Relaxed structures from a DFT study of the etch step (*O)3SiF + PF3(g) → (*O)2SiF2 + *OPF2 (PF3 breaking the Si-O back bond) on α-cristobalite SiO2(101) with 4.9 single silanols per nm²

They can include metastable forms, forms that only their symmetry keeps from distorting, and reference structures, such as a clean host or a free molecule. Many lattices were held, and may come from another functional. Learned potentials proposed many of the starting structures, and made any amorphous part.

A slab (4 F, 15 H, 63 O, 1 P and 32 Si atoms), relaxed in r2SCAN+rVV10 with the first 40 atoms held:
115
Lattice="12.8567 0 0 -2.0524 12.6918 0 0 0 25" pbc="T T F"
H 7.08 2.814 6
H 3.353 5.987 6
H -0.375 9.16 6
H 8.755 12.333 6
H 1.73 0.184 6.474
H 10.859 3.357 6.474
H 7.132 6.53 6.474
H 3.405 9.703 6.474
O 5.86 1.102 7.332
O 2.133 4.275 7.332
O 11.262 7.448 7.332
O 7.535 10.621 7.332
Si 6.589 2.542 7.355
Si 2.862 5.715 7.355
Si -0.866 8.888 7.355
Si 8.264 12.061 7.355
Si 2.254 0.295 7.843
O 9.267 0.518 7.774
Si 11.383 3.467 7.843
O 5.539 3.691 7.774
Si 7.656 6.64 7.843
O 1.812 6.864 7.774
Si 3.929 9.813 7.843
O 10.941 10.037 7.774
O 0 2.816 7.898
O 9.129 5.989 7.898
O 5.402 9.162 7.898
O 1.675 12.335 7.898
Si 5.232 0.017 8.345
O 2.383 1.84 8.29
Si 1.505 3.19 8.345
O 11.512 5.013 8.29
Si 10.634 6.363 8.345
O 7.785 8.186 8.29
Si 6.907 9.536 8.345
O 4.058 11.358 8.29
O 7.806 2.577 8.414
O 4.078 5.75 8.414
O 0.351 8.923 8.414
O 9.481 12.096 8.414
Si 9.109 1.721 8.848
O 10.409 2.679 8.865
Si 5.378 4.892 8.852
O 6.681 5.847 8.865
Si 1.649 8.064 8.854
O 2.953 9.02 8.868
Si 10.778 11.238 8.851
O -0.772 12.189 8.867
O 5.258 0.63 9.838
O 1.543 3.837 9.821
O 10.67 7.014 9.818
O 6.899 10.164 9.835
O 8.942 1.137 10.343
O 5.181 4.307 10.345
O 10.549 10.667 10.344
O 1.438 7.493 10.352
O 0.141 2.124 11.22
O 9.206 5.351 11.214
Si 4.606 0.391 11.292
Si 0.886 3.562 11.263
Si 9.998 6.762 11.257
O 5.485 8.511 11.311
Si 6.271 9.925 11.302
O 1.766 11.667 11.292
O 3.587 1.599 11.62
O -0.164 4.742 11.602
O 8.984 7.966 11.6
O 5.26 11.135 11.672
Si 9.451 1.373 11.864
Si 5.68 4.514 11.874
Si 1.931 7.655 11.887
Si 11.073 10.842 11.866
O -0.316 10.19 12.015
O 10.915 0.75 12.115
O 7.159 3.902 12.079
O 3.403 7.033 12.076
O 9.567 2.942 12.217
Si 8.696 4.295 12.337
O 5.797 6.076 12.256
O 2.042 9.212 12.319
O -1.629 12.4 12.272
O 5.773 0.424 12.415
Si 12.467 1.1 12.368
O 2.045 3.599 12.392
O 11.157 6.755 12.386
Si 4.933 7.436 12.4
O 7.457 9.957 12.399
Si 1.207 10.592 12.368
Si -0.393 5.87 12.744
O 8.396 0.612 12.817
Si 3.366 2.737 12.755
O 4.643 3.723 12.832
O 0.889 6.852 12.835
Si 8.765 9.078 12.761
O 10.045 10.067 12.843
Si 5.078 12.316 12.758
O -0.162 1.802 13.822
O 8.904 4.96 13.818
O 1.367 11.306 13.825
O 5.025 8.041 13.897
H 9.817 4.934 14.145
H 0.743 1.758 14.166
O 3.013 2.034 14.182
O -0.764 5.147 14.157
H 5.896 8.263 14.248
O 8.444 8.354 14.179
F 4.912 11.694 14.197
H -0.411 4.261 14.306
H 8.725 7.438 14.286
H 3.475 1.215 14.395
H 1.622 10.75 14.566
F 6.953 2.538 14.671
F 9.21 2.329 15.38
P 7.818 2.779 15.966
F 7.462 1.424 16.683

A slab (4 F, 15 H, 63 O, 1 P and 32 Si atoms), relaxed in r2SCAN+rVV10 with the first 40 atoms held:
115
Lattice="12.8567 0 0 -2.0524 12.6918 0 0 0 25" pbc="T T F"
H 7.08 2.814 6
H 3.353 5.987 6
H -0.375 9.16 6
H 8.755 12.333 6
H 1.73 0.184 6.474
H 10.859 3.357 6.474
H 7.132 6.53 6.474
H 3.405 9.703 6.474
O 5.86 1.102 7.332
O 2.133 4.275 7.332
O 11.262 7.448 7.332
O 7.535 10.621 7.332
Si 6.589 2.542 7.355
Si 2.862 5.715 7.355
Si -0.866 8.888 7.355
Si 8.264 12.061 7.355
Si 2.254 0.295 7.843
O 9.267 0.518 7.774
Si 11.383 3.467 7.843
O 5.539 3.691 7.774
Si 7.656 6.64 7.843
O 1.812 6.864 7.774
Si 3.929 9.813 7.843
O 10.941 10.037 7.774
O 0 2.816 7.898
O 9.129 5.989 7.898
O 5.402 9.162 7.898
O 1.675 12.335 7.898
Si 5.232 0.017 8.345
O 2.383 1.84 8.29
Si 1.505 3.19 8.345
O 11.512 5.013 8.29
Si 10.634 6.363 8.345
O 7.785 8.186 8.29
Si 6.907 9.536 8.345
O 4.058 11.358 8.29
O 7.806 2.577 8.414
O 4.078 5.75 8.414
O 0.351 8.923 8.414
O 9.481 12.096 8.414
Si 10.773 11.239 8.847
Si 9.105 1.716 8.857
O 10.411 2.665 8.857
Si 5.373 4.892 8.85
O 6.676 5.847 8.863
Si 1.645 8.058 8.852
O 2.95 9.019 8.87
O -0.769 12.181 8.866
O 1.615 3.92 9.775
O 10.703 7.052 9.801
O 5.251 0.562 9.878
O 6.921 10.135 9.851
O 5.168 4.292 10.337
O 1.418 7.446 10.33
O 10.478 10.706 10.339
O 8.956 1.163 10.382
O 0.373 2.127 11.123
Si 1.005 3.61 11.223
O 9.007 5.644 11.177
Si 10.023 6.895 11.249
Si 4.553 0.297 11.307
O 5.466 8.498 11.329
Si 6.313 9.878 11.318
O 1.676 11.595 11.273
O -0.125 4.695 11.582
O 9.176 8.208 11.608
O 3.609 1.554 11.65
O 5.351 11.138 11.687
Si 9.65 1.654 11.763
O 9.787 3.259 11.785
Si 5.734 4.47 11.845
Si 11.035 10.898 11.841
Si 1.894 7.598 11.869
O -0.43 10.089 11.935
O 11.073 0.941 11.989
O 7.227 3.873 11.966
O 3.391 7.026 12.041
Si 8.729 4.422 12.196
O 5.796 6.031 12.25
O -1.515 12.443 12.195
Si 12.638 1.17 12.288
O 2.183 3.683 12.331
O 1.916 9.153 12.298
Si 1.069 10.521 12.329
O 11.169 6.683 12.364
Si 4.928 7.382 12.388
O 5.647 0.169 12.523
O 7.43 9.894 12.472
Si 3.426 2.738 12.746
Si -0.394 5.795 12.74
O 4.766 3.631 12.838
O 0.893 6.775 12.836
Si 8.837 9.194 12.848
O 9.994 10.317 12.923
O 8.71 1.243 13.046
Si 4.55 11.652 12.965
F 3.75 10.42 13.571
O 0.021 1.888 13.729
O 8.88 4.873 13.741
O 1.114 11.281 13.773
O 5.156 7.886 13.914
H 0.931 1.86 14.071
H 9.772 4.943 14.108
O -0.746 5.051 14.139
O 2.988 2.079 14.173
H -0.505 4.118 14.219
H 4.673 8.671 14.191
F 5.402 12.023 14.234
O 8.772 8.46 14.279
H 3.405 1.245 14.416
H 8.004 7.915 14.478
P 9.021 1.374 14.627
F 10.201 2.453 14.574
H 0.884 10.764 14.55
F 9.981 0.126 14.808

A slab (4 F, 15 H, 63 O, 1 P and 32 Si atoms), relaxed in r2SCAN+rVV10 with the first 40 atoms held:
115
Lattice="12.8567 0 0 -2.0524 12.6918 0 0 0 25" pbc="T T F"
H 7.08 2.814 6
H 3.353 5.987 6
H -0.375 9.16 6
H 8.755 12.333 6
H 1.73 0.184 6.474
H 10.859 3.357 6.474
H 7.132 6.53 6.474
H 3.405 9.703 6.474
O 5.86 1.102 7.332
O 2.133 4.275 7.332
O 11.262 7.448 7.332
O 7.535 10.621 7.332
Si 6.589 2.542 7.355
Si 2.862 5.715 7.355
Si -0.866 8.888 7.355
Si 8.264 12.061 7.355
Si 2.254 0.295 7.843
O 9.267 0.518 7.774
Si 11.383 3.467 7.843
O 5.539 3.691 7.774
Si 7.656 6.64 7.843
O 1.812 6.864 7.774
Si 3.929 9.813 7.843
O 10.941 10.037 7.774
O 0 2.816 7.898
O 9.129 5.989 7.898
O 5.402 9.162 7.898
O 1.675 12.335 7.898
Si 5.232 0.017 8.345
O 2.383 1.84 8.29
Si 1.505 3.19 8.345
O 11.512 5.013 8.29
Si 10.634 6.363 8.345
O 7.785 8.186 8.29
Si 6.907 9.536 8.345
O 4.058 11.358 8.29
O 7.806 2.577 8.414
O 4.078 5.75 8.414
O 0.351 8.923 8.414
O 9.481 12.096 8.414
Si 9.109 1.721 8.848
Si 5.378 4.892 8.85
O 10.409 2.679 8.865
O 6.68 5.848 8.866
Si 1.649 8.064 8.855
O 2.953 9.021 8.867
Si 10.778 11.238 8.851
O -0.772 12.189 8.867
O 5.253 0.63 9.84
O 1.538 3.841 9.819
O 10.671 7.02 9.816
O 6.901 10.169 9.833
O 8.944 1.142 10.346
O 5.187 4.292 10.338
O 10.547 10.665 10.342
O 1.448 7.492 10.353
O 0.146 2.134 11.232
O 9.202 5.365 11.21
Si 4.608 0.408 11.299
Si 0.884 3.575 11.264
Si 9.997 6.775 11.254
O 5.464 8.546 11.318
Si 6.268 9.948 11.301
O 1.761 11.689 11.316
O 3.598 1.626 11.624
O -0.165 4.755 11.605
O 8.983 7.98 11.594
O 5.274 11.173 11.66
Si 9.457 1.385 11.864
Si 5.691 4.528 11.86
Si 1.936 7.666 11.889
Si 11.073 10.842 11.863
O -0.318 10.187 12.01
O 10.918 0.758 12.118
O 7.166 3.911 12.09
O 3.407 7.044 12.096
O 9.581 2.957 12.207
O 5.809 6.096 12.2
Si 8.707 4.306 12.336
O 2.045 9.225 12.31
O -1.628 12.401 12.263
O 5.778 0.449 12.419
Si 12.471 1.101 12.372
O 2.051 3.624 12.386
O 11.155 6.768 12.384
Si 4.941 7.447 12.398
O 7.457 9.973 12.396
Si 1.201 10.599 12.375
Si -0.394 5.887 12.745
O 8.396 0.646 12.828
Si 3.37 2.765 12.755
O 4.655 3.748 12.837
O 0.889 6.868 12.835
Si 8.76 9.089 12.757
O 10.045 10.071 12.845
Si 5.085 12.341 12.759
O -0.158 1.789 13.832
O 8.915 4.971 13.815
O 1.347 11.303 13.836
O 5.069 8.012 13.907
H 0.745 1.743 14.18
O 3.011 2.087 14.19
H 9.817 4.922 14.168
O -0.77 5.175 14.161
H 5.951 8.213 14.243
O 8.421 8.361 14.17
F 4.92 11.698 14.187
H 8.749 7.465 14.304
H -0.369 4.319 14.352
H 3.546 1.344 14.489
H 1.479 10.734 14.599
F 6.956 2.734 14.857
P 6.458 4.111 15.445
F 5.257 3.527 16.284
F 7.498 4.208 16.624

A slab (4 F, 15 H, 63 O, 1 P and 32 Si atoms), relaxed in r2SCAN+rVV10 with the first 40 atoms held:
115
Lattice="12.8567 0 0 -2.0524 12.6918 0 0 0 25" pbc="T T F"
H 7.08 2.814 6
H 3.353 5.987 6
H -0.375 9.16 6
H 8.755 12.333 6
H 1.73 0.184 6.474
H 10.859 3.357 6.474
H 7.132 6.53 6.474
H 3.405 9.703 6.474
O 5.86 1.102 7.332
O 2.133 4.275 7.332
O 11.262 7.448 7.332
O 7.535 10.621 7.332
Si 6.589 2.542 7.355
Si 2.862 5.715 7.355
Si -0.866 8.888 7.355
Si 8.264 12.061 7.355
Si 2.254 0.295 7.843
O 9.267 0.518 7.774
Si 11.383 3.467 7.843
O 5.539 3.691 7.774
Si 7.656 6.64 7.843
O 1.812 6.864 7.774
Si 3.929 9.813 7.843
O 10.941 10.037 7.774
O 0 2.816 7.898
O 9.129 5.989 7.898
O 5.402 9.162 7.898
O 1.675 12.335 7.898
Si 5.232 0.017 8.345
O 2.383 1.84 8.29
Si 1.505 3.19 8.345
O 11.512 5.013 8.29
Si 10.634 6.363 8.345
O 7.785 8.186 8.29
Si 6.907 9.536 8.345
O 4.058 11.358 8.29
O 7.806 2.577 8.414
O 4.078 5.75 8.414
O 0.351 8.923 8.414
O 9.481 12.096 8.414
Si 9.109 1.721 8.847
O 10.409 2.679 8.866
Si 5.378 4.892 8.853
O 6.681 5.848 8.865
Si 1.649 8.064 8.855
O 2.953 9.02 8.867
Si 10.778 11.238 8.851
O -0.772 12.19 8.867
O 5.252 0.63 9.839
O 1.539 3.838 9.82
O 10.671 7.021 9.816
O 6.902 10.167 9.833
O 8.944 1.135 10.343
O 5.189 4.304 10.345
O 10.547 10.666 10.343
O 1.443 7.492 10.352
O 0.136 2.134 11.23
O 9.2 5.365 11.208
Si 4.601 0.404 11.296
Si 0.882 3.572 11.264
Si 9.996 6.775 11.254
O 5.472 8.531 11.311
Si 6.269 9.937 11.299
O 1.754 11.685 11.308
O 3.593 1.621 11.625
O -0.166 4.755 11.601
O 8.983 7.979 11.596
O 5.27 11.159 11.66
Si 9.455 1.384 11.86
Si 5.685 4.525 11.874
Si 1.933 7.665 11.887
Si 11.07 10.843 11.864
O -0.322 10.186 12.014
O 10.914 0.756 12.126
O 7.162 3.909 12.093
O 3.404 7.043 12.087
O 9.572 2.955 12.201
O 5.804 6.091 12.234
Si 8.701 4.308 12.333
O 2.042 9.224 12.309
O -1.63 12.402 12.263
O 5.772 0.436 12.415
Si 12.469 1.103 12.374
O 2.043 3.616 12.39
O 11.153 6.765 12.385
Si 4.936 7.446 12.401
O 7.454 9.968 12.398
Si 1.198 10.598 12.373
Si -0.394 5.884 12.742
O 8.391 0.64 12.824
Si 3.367 2.761 12.758
O 4.646 3.744 12.836
O 0.887 6.867 12.835
Si 8.76 9.088 12.76
O 10.04 10.075 12.845
Si 5.079 12.33 12.752
O -0.156 1.792 13.833
O 8.918 4.964 13.815
O 1.351 11.304 13.833
O 5.045 8.041 13.9
H 9.836 4.954 14.133
H 0.751 1.751 14.172
O 3.003 2.07 14.187
O -0.77 5.167 14.157
O 8.428 8.364 14.175
F 4.926 11.704 14.19
H -0.389 4.299 14.331
H 8.734 7.459 14.305
H 5.921 8.234 14.254
H 3.53 1.313 14.466
H 1.502 10.734 14.591
F 6.914 2.453 14.757
P 8.263 2.363 15.573
F 7.867 1.122 16.455
F 7.926 3.48 16.629

A slab (4 F, 15 H, 63 O, 1 P and 32 Si atoms), relaxed in r2SCAN+rVV10 with the first 40 atoms held:
115
Lattice="12.8567 0 0 -2.0524 12.6918 0 0 0 25" pbc="T T F"
H 7.08 2.814 6
H 3.353 5.987 6
H -0.375 9.16 6
H 8.755 12.333 6
H 1.73 0.184 6.474
H 10.859 3.357 6.474
H 7.132 6.53 6.474
H 3.405 9.703 6.474
O 5.86 1.102 7.332
O 2.133 4.275 7.332
O 11.262 7.448 7.332
O 7.535 10.621 7.332
Si 6.589 2.542 7.355
Si 2.862 5.715 7.355
Si -0.866 8.888 7.355
Si 8.264 12.061 7.355
Si 2.254 0.295 7.843
O 9.267 0.518 7.774
Si 11.383 3.467 7.843
O 5.539 3.691 7.774
Si 7.656 6.64 7.843
O 1.812 6.864 7.774
Si 3.929 9.813 7.843
O 10.941 10.037 7.774
O 0 2.816 7.898
O 9.129 5.989 7.898
O 5.402 9.162 7.898
O 1.675 12.335 7.898
Si 5.232 0.017 8.345
O 2.383 1.84 8.29
Si 1.505 3.19 8.345
O 11.512 5.013 8.29
Si 10.634 6.363 8.345
O 7.785 8.186 8.29
Si 6.907 9.536 8.345
O 4.058 11.358 8.29
O 7.806 2.577 8.414
O 4.078 5.75 8.414
O 0.351 8.923 8.414
O 9.481 12.096 8.414
Si 9.11 1.722 8.848
O 10.41 2.678 8.865
Si 5.377 4.891 8.853
O 6.68 5.847 8.865
Si 1.649 8.065 8.855
O 2.953 9.021 8.867
Si 10.777 11.237 8.851
O -0.772 12.188 8.868
O 5.258 0.632 9.838
O 1.54 3.839 9.819
O 10.675 7.015 9.817
O 6.901 10.164 9.835
O 8.947 1.145 10.349
O 5.181 4.303 10.345
O 10.542 10.668 10.343
O 1.444 7.497 10.353
O 0.142 2.13 11.225
O 9.176 5.366 11.194
Si 4.606 0.403 11.292
Si 0.88 3.572 11.261
Si 9.991 6.764 11.251
O 5.472 8.531 11.318
Si 6.274 9.934 11.304
O 1.767 11.681 11.304
O 3.59 1.614 11.618
O -0.17 4.75 11.597
O 8.985 7.979 11.584
O 5.28 11.161 11.668
Si 9.456 1.404 11.865
Si 5.675 4.519 11.874
Si 1.927 7.666 11.891
Si 11.065 10.843 11.864
O -0.323 10.192 12.007
O 10.913 0.776 12.139
O 7.149 3.899 12.094
O 3.4 7.048 12.095
O 9.565 2.974 12.209
O 5.794 6.085 12.237
Si 8.684 4.321 12.337
O 2.034 9.224 12.321
O -1.64 12.4 12.268
O 5.778 0.442 12.412
Si 12.472 1.108 12.376
O 2.042 3.615 12.387
O 11.145 6.748 12.385
Si 4.933 7.444 12.405
O 7.459 9.96 12.403
Si 1.196 10.601 12.368
Si -0.399 5.874 12.745
O 8.397 0.648 12.831
Si 3.359 2.75 12.753
O 4.637 3.735 12.838
O 0.878 6.866 12.831
Si 8.765 9.074 12.759
O 10.042 10.068 12.848
Si 5.085 12.338 12.751
O -0.137 1.799 13.832
O 8.887 5.025 13.795
O 1.342 11.325 13.823
O 5.051 8.035 13.905
H 0.777 1.774 14.153
O 2.992 2.04 14.174
H 9.752 4.892 14.206
O -0.741 5.151 14.162
H 8.703 7.402 14.247
O 8.446 8.33 14.166
F 4.926 11.719 14.193
H -0.397 4.261 14.304
H 5.932 8.22 14.253
H 3.453 1.222 14.39
H 1.439 10.759 14.594
F 9.757 2.358 15.11
F 7.392 2.167 15.152
P 8.644 1.532 15.868
F 8.598 2.426 17.164

A slab (4 F, 15 H, 63 O, 1 P and 32 Si atoms), relaxed in r2SCAN+rVV10 with the first 40 atoms held:
115
Lattice="12.8567 0 0 -2.0524 12.6918 0 0 0 25" pbc="T T F"
H 7.08 2.814 6
H 3.353 5.987 6
H -0.375 9.16 6
H 8.755 12.333 6
H 1.73 0.184 6.474
H 10.859 3.357 6.474
H 7.132 6.53 6.474
H 3.405 9.703 6.474
O 5.86 1.102 7.332
O 2.133 4.275 7.332
O 11.262 7.448 7.332
O 7.535 10.621 7.332
Si 6.589 2.542 7.355
Si 2.862 5.715 7.355
Si -0.866 8.888 7.355
Si 8.264 12.061 7.355
Si 2.254 0.295 7.843
O 9.267 0.518 7.774
Si 11.383 3.467 7.843
O 5.539 3.691 7.774
Si 7.656 6.64 7.843
O 1.812 6.864 7.774
Si 3.929 9.813 7.843
O 10.941 10.037 7.774
O 0 2.816 7.898
O 9.129 5.989 7.898
O 5.402 9.162 7.898
O 1.675 12.335 7.898
Si 5.232 0.017 8.345
O 2.383 1.84 8.29
Si 1.505 3.19 8.345
O 11.512 5.013 8.29
Si 10.634 6.363 8.345
O 7.785 8.186 8.29
Si 6.907 9.536 8.345
O 4.058 11.358 8.29
O 7.806 2.577 8.414
O 4.078 5.75 8.414
O 0.351 8.923 8.414
O 9.481 12.096 8.414
Si 9.11 1.722 8.848
O 10.41 2.679 8.865
Si 5.38 4.892 8.852
O 6.68 5.85 8.865
Si 1.649 8.064 8.854
O 2.953 9.02 8.867
Si 10.777 11.237 8.851
O -0.772 12.189 8.867
O 5.241 0.63 9.841
O 1.537 3.841 9.818
O 10.67 7.017 9.816
O 6.902 10.165 9.834
O 5.209 4.3 10.348
O 1.44 7.487 10.348
O 10.544 10.666 10.342
O 8.943 1.156 10.351
O 0.135 2.129 11.221
O 9.182 5.359 11.196
Si 9.986 6.766 11.248
Si 4.595 0.403 11.301
Si 0.873 3.57 11.257
O 5.459 8.536 11.31
Si 6.266 9.938 11.3
O 1.749 11.684 11.315
O 3.587 1.621 11.636
O -0.179 4.749 11.592
O 8.974 7.975 11.583
O 5.271 11.163 11.657
Si 9.447 1.396 11.873
Si 5.686 4.531 11.879
Si 1.924 7.66 11.885
Si 11.064 10.841 11.865
O -0.326 10.187 12.013
O 10.907 0.768 12.13
O 3.396 7.037 12.088
O 9.567 2.966 12.233
O 7.157 3.914 12.153
O 5.799 6.098 12.232
O 2.037 9.218 12.305
O -1.642 12.4 12.266
O 5.772 0.439 12.413
Si 12.464 1.104 12.372
O 2.034 3.62 12.382
Si 8.705 4.324 12.353
O 11.141 6.754 12.381
Si 4.925 7.45 12.398
O 7.447 9.956 12.403
Si 1.194 10.593 12.378
Si -0.404 5.876 12.737
O 8.381 0.646 12.825
Si 3.354 2.768 12.759
O 4.639 3.748 12.836
O 0.876 6.86 12.828
Si 8.756 9.075 12.756
O 10.033 10.067 12.842
Si 5.078 12.332 12.754
O -0.152 1.803 13.825
O 8.94 5.035 13.805
O 1.347 11.281 13.844
O 5.033 8.04 13.9
H 9.848 4.982 14.144
H 0.751 1.746 14.172
O 2.982 2.111 14.2
O -0.771 5.153 14.151
H 8.702 7.407 14.247
H 5.907 8.26 14.242
O 8.44 8.332 14.165
F 4.918 11.689 14.183
H -0.402 4.275 14.309
H 3.597 1.469 14.572
H 1.573 10.713 14.584
F 5.767 1.83 15.228
F 8.034 2.479 15.209
P 6.636 3.126 15.519
F 6.685 2.969 17.084

A slab (4 F, 15 H, 63 O, 1 P and 32 Si atoms), relaxed in r2SCAN+rVV10 with the first 40 atoms held:
115
Lattice="12.8567 0 0 -2.0524 12.6918 0 0 0 25" pbc="T T F"
H 7.08 2.814 6
H 3.353 5.987 6
H -0.375 9.16 6
H 8.755 12.333 6
H 1.73 0.184 6.474
H 10.859 3.357 6.474
H 7.132 6.53 6.474
H 3.405 9.703 6.474
O 5.86 1.102 7.332
O 2.133 4.275 7.332
O 11.262 7.448 7.332
O 7.535 10.621 7.332
Si 6.589 2.542 7.355
Si 2.862 5.715 7.355
Si -0.866 8.888 7.355
Si 8.264 12.061 7.355
Si 2.254 0.295 7.843
O 9.267 0.518 7.774
Si 11.383 3.467 7.843
O 5.539 3.691 7.774
Si 7.656 6.64 7.843
O 1.812 6.864 7.774
Si 3.929 9.813 7.843
O 10.941 10.037 7.774
O 0 2.816 7.898
O 9.129 5.989 7.898
O 5.402 9.162 7.898
O 1.675 12.335 7.898
Si 5.232 0.017 8.345
O 2.383 1.84 8.29
Si 1.505 3.19 8.345
O 11.512 5.013 8.29
Si 10.634 6.363 8.345
O 7.785 8.186 8.29
Si 6.907 9.536 8.345
O 4.058 11.358 8.29
O 7.806 2.577 8.414
O 4.078 5.75 8.414
O 0.351 8.923 8.414
O 9.481 12.096 8.414
Si 9.104 1.717 8.857
O 10.411 2.666 8.858
Si 5.374 4.89 8.853
O 6.678 5.844 8.862
Si 1.648 8.06 8.857
O 2.952 9.02 8.87
Si 10.77 11.238 8.852
O -0.77 12.179 8.867
O 1.604 3.91 9.781
O 10.732 7.063 9.791
O 6.889 10.158 9.84
O 5.256 0.567 9.873
O 5.176 4.284 10.341
O 1.454 7.454 10.344
O 10.454 10.719 10.347
O 8.948 1.182 10.389
O 9.013 5.634 11.113
O 0.38 2.114 11.156
Si 1.01 3.6 11.237
Si 10.024 6.889 11.217
O 5.591 8.347 11.245
Si 4.562 0.276 11.3
Si 6.272 9.813 11.287
O 1.681 11.577 11.252
O 3.59 1.513 11.646
O -0.118 4.689 11.6
O 9.148 8.188 11.557
O 5.148 10.917 11.683
Si 9.64 1.669 11.771
O 9.802 3.274 11.813
Si 5.734 4.425 11.857
Si 1.913 7.622 11.891
O -0.444 10.107 11.91
Si 11.005 10.885 11.858
O 11.056 0.949 11.998
O 7.246 3.867 11.973
O 3.414 7.07 12.102
Si 8.74 4.446 12.171
O -1.562 12.425 12.249
Si 12.619 1.168 12.318
O 2.204 3.675 12.328
O 5.775 5.966 12.315
O 1.912 9.175 12.313
Si 1.048 10.531 12.331
O 11.158 6.692 12.351
Si 4.972 7.363 12.392
O 7.409 9.944 12.421
O 5.677 0.161 12.499
Si 3.42 2.693 12.745
Si -0.395 5.811 12.735
O 4.783 3.55 12.836
O 0.892 6.786 12.831
Si 8.776 9.167 12.787
O 9.966 10.252 12.923
O 8.687 1.27 13.045
Si 4.493 11.584 12.975
O 8.942 5.014 13.683
O -0.016 1.897 13.756
F 3.566 10.568 13.753
O 0.998 11.261 13.792
O 5.15 8.041 13.85
H 0.89 1.869 14.107
H 9.807 4.848 14.087
O -0.777 5.084 14.138
O 8.466 8.334 14.144
F 5.53 11.912 14.108
O 2.966 2.023 14.163
H -0.495 4.165 14.249
H 8.842 7.45 14.24
H 6.046 8.112 14.204
H 3.255 1.117 14.322
H 1.617 10.907 14.436
P 8.973 1.362 14.628
F 10.075 2.528 14.622
F 10.02 0.186 14.787

A slab (4 F, 15 H, 63 O, 1 P and 32 Si atoms), relaxed in r2SCAN+rVV10 with the first 40 atoms held:
115
Lattice="12.8567 0 0 -2.0524 12.6918 0 0 0 25" pbc="T T F"
H 7.08 2.814 6
H 3.353 5.987 6
H -0.375 9.16 6
H 8.755 12.333 6
H 1.73 0.184 6.474
H 10.859 3.357 6.474
H 7.132 6.53 6.474
H 3.405 9.703 6.474
O 5.86 1.102 7.332
O 2.133 4.275 7.332
O 11.262 7.448 7.332
O 7.535 10.621 7.332
Si 6.589 2.542 7.355
Si 2.862 5.715 7.355
Si -0.866 8.888 7.355
Si 8.264 12.061 7.355
Si 2.254 0.295 7.843
O 9.267 0.518 7.774
Si 11.383 3.467 7.843
O 5.539 3.691 7.774
Si 7.656 6.64 7.843
O 1.812 6.864 7.774
Si 3.929 9.813 7.843
O 10.941 10.037 7.774
O 0 2.816 7.898
O 9.129 5.989 7.898
O 5.402 9.162 7.898
O 1.675 12.335 7.898
Si 5.232 0.017 8.345
O 2.383 1.84 8.29
Si 1.505 3.19 8.345
O 11.512 5.013 8.29
Si 10.634 6.363 8.345
O 7.785 8.186 8.29
Si 6.907 9.536 8.345
O 4.058 11.358 8.29
O 7.806 2.577 8.414
O 4.078 5.75 8.414
O 0.351 8.923 8.414
O 9.481 12.096 8.414
Si 9.106 1.721 8.857
O 10.412 2.67 8.862
Si 5.376 4.891 8.855
O 6.679 5.844 8.861
Si 1.648 8.061 8.857
O 2.954 9.018 8.869
Si 10.77 11.237 8.853
O -0.771 12.18 8.868
O 1.583 3.876 9.798
O 10.739 7.081 9.78
O 6.889 10.159 9.836
O 5.259 0.567 9.873
O 5.194 4.291 10.349
O 1.446 7.459 10.344
O 10.449 10.71 10.345
O 8.943 1.211 10.396
O 9.064 5.582 11.057
O 0.288 2.109 11.192
Si 10.026 6.877 11.198
O 5.631 8.281 11.202
O 1.694 11.559 11.245
Si 4.586 0.251 11.306
Si 0.978 3.571 11.252
Si 6.26 9.772 11.267
O 9.101 8.14 11.542
O -0.121 4.69 11.615
O 5.076 10.811 11.65
O 3.605 1.476 11.67
Si 9.569 1.66 11.82
Si 5.726 4.421 11.876
Si 1.913 7.628 11.889
O -0.45 10.123 11.917
Si 10.983 10.87 11.863
O 9.787 3.259 11.955
O 7.251 3.89 12.018
O 10.969 0.923 12.096
O 3.415 7.076 12.081
Si 8.745 4.481 12.194
O 2.18 3.619 12.336
O 11.166 6.713 12.33
O 1.906 9.175 12.324
Si 1.046 10.534 12.337
O -1.631 12.415 12.27
Si 12.544 1.153 12.357
O 5.755 5.951 12.364
Si 4.973 7.361 12.378
O 7.392 9.923 12.404
O 5.719 0.12 12.484
Si -0.396 5.829 12.732
Si 3.414 2.66 12.757
O 4.772 3.531 12.833
O 0.902 6.785 12.833
Si 8.748 9.127 12.774
O 9.95 10.199 12.91
O 8.526 1.241 13.011
Si 4.516 11.528 12.966
O 8.952 5.198 13.647
O -0.08 1.875 13.8
O 5.138 8.093 13.81
F 3.55 10.591 13.8
O 0.989 11.266 13.794
F 5.653 11.764 14.011
H 0.826 1.839 14.148
H 9.806 5.04 14.076
O -0.809 5.123 14.14
H 8.709 7.354 14.147
O 8.443 8.285 14.126
O 2.961 2.013 14.185
H 6.028 8.18 14.174
H -0.467 4.234 14.299
H 3.292 1.129 14.381
H 1.67 10.972 14.408
P 8.419 1.921 14.471
F 6.925 1.52 14.796
F 9.133 0.822 15.344
